Relaxed surfaces of Co18Ge3Au20 (P-3)

Miller indices refer to the conventional cell with roughly a = 5.0 Å, c = 27.6 Å. A slab's termination, or an adsorbate's site, needn't be the most stable one. Unless it was free, the lattice is the bulk crystal's, which may come from another functional.

A (0001) slab (20 Au, 18 Co and 3 Ge atoms, net moment 32.2 μB), relaxed in r2SCAN with the first 29 atoms held:
41
Lattice="4.9827 0 0 -2.4913 4.3151 0 0 0 39.5456" pbc="T T F"
Au -0.827 1.44 12.012
Au 1.657 2.879 12.012
Au -0.83 4.311 12.012
Au 3.336 0.02 14.468
Au 0.841 1.416 14.468
Au 3.297 2.879 14.468
Ge 0 2.877 16.79
Co 1.267 0.7 16.971
Co 3.743 0.747 16.971
Co 2.464 2.868 16.971
Co 0.008 1.424 18.985
Co 2.491 1.438 18.967
Co -1.262 3.596 18.985
Co 1.254 3.61 18.985
Co 0 0 20.997
Co 2.491 0 20.997
Co -1.246 2.158 20.997
Co 1.246 2.158 20.997
Co 1.237 0.705 23.009
Co 3.754 0.719 23.009
Co 0 2.877 23.028
Co 2.483 2.891 23.009
Co 0.027 1.447 25.023
Co -1.252 3.568 25.023
Co 1.224 3.615 25.023
Ge 2.491 1.438 25.205
Au -0.805 1.436 27.526
Au 1.65 2.9 27.526
Au -0.845 4.295 27.526
Au 0 2.877 7.045
Au 2.491 1.438 7.064
Ge 0 0 7.155
Au 0.822 1.428 9.556
Au -1.666 2.889 9.556
Au 0.844 4.313 9.556
Au 3.319 0.003 29.976
Au 0.835 1.439 29.976
Au 3.32 2.873 29.976
Au -0.83 1.439 32.463
Au 1.66 2.877 32.463
Au -0.83 4.314 32.463

A (0001) slab (20 Au, 18 Co and 3 Ge atoms, net moment 32.3 μB), relaxed in r2SCAN with the first 29 atoms held:
41
Lattice="4.9827 0 0 -2.4913 4.3151 0 0 0 39.5325" pbc="T T F"
Au 3.326 0 11.999
Au 0.828 1.435 11.999
Au -1.663 2.88 11.999
Au -0.827 1.44 14.453
Au 1.657 2.879 14.453
Au -0.83 4.311 14.453
Au 3.336 0.02 16.909
Au 0.841 1.416 16.909
Au 3.297 2.879 16.909
Ge 0 2.877 19.23
Co 1.267 0.7 19.412
Co 3.743 0.747 19.412
Co 2.464 2.868 19.412
Co 0.008 1.424 21.426
Co 2.491 1.438 21.407
Co -1.262 3.596 21.426
Co 1.254 3.61 21.426
Co 0 0 23.438
Co 2.491 0 23.438
Co -1.246 2.158 23.438
Co 1.246 2.158 23.438
Co 1.237 0.705 25.449
Co 3.754 0.719 25.449
Co 2.483 2.891 25.449
Co 0 2.877 25.468
Co 0.027 1.447 27.464
Co -1.252 3.568 27.464
Co 1.224 3.615 27.464
Ge 2.491 1.438 27.645
Au 1.658 0.002 7.038
Au 4.152 1.435 7.038
Au 1.664 2.878 7.038
Ge 0 0 9.342
Au 2.491 1.438 9.589
Au 0 2.877 9.587
Au -0.804 1.436 29.954
Au 1.65 2.901 29.954
Au -0.846 4.294 29.954
Au 3.32 0.002 32.433
Au 0.833 1.439 32.433
Au 3.321 2.874 32.433
